Relaxed structures from a DFT study of one Ru atom on free-standing monolayer 1H-WSe2 with one Se vacancy in the upper face

They can include metastable forms and reference structures, such as a clean host or a free molecule. Learned potentials proposed many of the starting structures, and made any amorphous part.

A slab (Se53W27), relaxed in r2SCAN+rVV10:
80
Lattice="14.8463 8.5715 0 -14.8463 8.5715 0 0 0 17" pbc="T T F"
Se -0.011 17.116 6.717
Se -1.672 2.804 6.89
Se 1.649 2.804 6.89
Se -3.312 5.681 6.946
Se -0.011 5.688 6.928
Se 3.289 5.681 6.946
Se -8.264 8.548 6.946
Se 8.242 8.548 6.946
Se -11.574 8.566 6.89
Se 11.552 8.566 6.89
Se -9.905 11.403 6.939
Se -3.304 11.403 6.946
Se -0.011 11.397 6.939
Se 3.282 11.403 6.946
Se 9.883 11.403 6.939
Se -4.961 14.258 6.928
Se -1.633 14.261 6.89
Se 1.611 14.261 6.89
Se 4.939 14.258 6.928
Se -6.609 5.688 6.952
Se 6.587 5.688 6.952
Se -4.96 8.544 6.96
Se -1.663 8.543 6.952
Se 1.64 8.544 6.952
Se 4.938 8.544 6.96
Se -6.608 11.4 6.952
Se 6.586 11.4 6.952
W -13.325 9.428 8.489
W 13.303 9.429 8.489
W -0.011 15.346 8.489
W -0.011 3.743 8.554
W -3.299 3.757 8.595
W 3.277 3.757 8.595
W -8.271 6.643 8.608
W -4.956 6.633 8.62
W -1.658 6.627 8.608
W 1.636 6.627 8.608
W 4.934 6.633 8.62
W 8.249 6.643 8.608
W -9.936 9.499 8.595
W -6.617 9.496 8.62
W -3.307 9.503 8.62
W -0.011 9.499 8.614
W 3.284 9.503 8.62
W 6.595 9.496 8.62
W 9.914 9.499 8.595
W -8.262 12.352 8.614
W -4.95 12.362 8.608
W -1.645 12.376 8.595
W 1.623 12.376 8.595
W 4.928 12.362 8.608
W 8.24 12.352 8.614
W -3.276 15.23 8.554
W 3.254 15.23 8.554
Se -1.602 2.722 10.208
Se 1.58 2.722 10.208
Se -11.681 8.547 10.208
Se 11.659 8.548 10.208
Se -1.596 14.363 10.208
Se 1.574 14.363 10.208
Se -0.011 5.636 10.252
Se -6.619 5.688 10.278
Se -3.296 5.657 10.273
Se 3.274 5.657 10.273
Se 6.596 5.688 10.278
Se -8.292 8.546 10.273
Se -4.96 8.544 10.283
Se -1.657 8.535 10.278
Se 1.635 8.535 10.278
Se 4.938 8.544 10.283
Se 8.269 8.546 10.273
Se -9.927 11.391 10.271
Se -6.604 11.409 10.278
Se -3.292 11.428 10.273
Se -0.011 11.422 10.27
Se 3.27 11.428 10.273
Se 6.582 11.409 10.278
Se 9.905 11.391 10.271
Se -4.916 14.284 10.252
Se 4.894 14.284 10.252
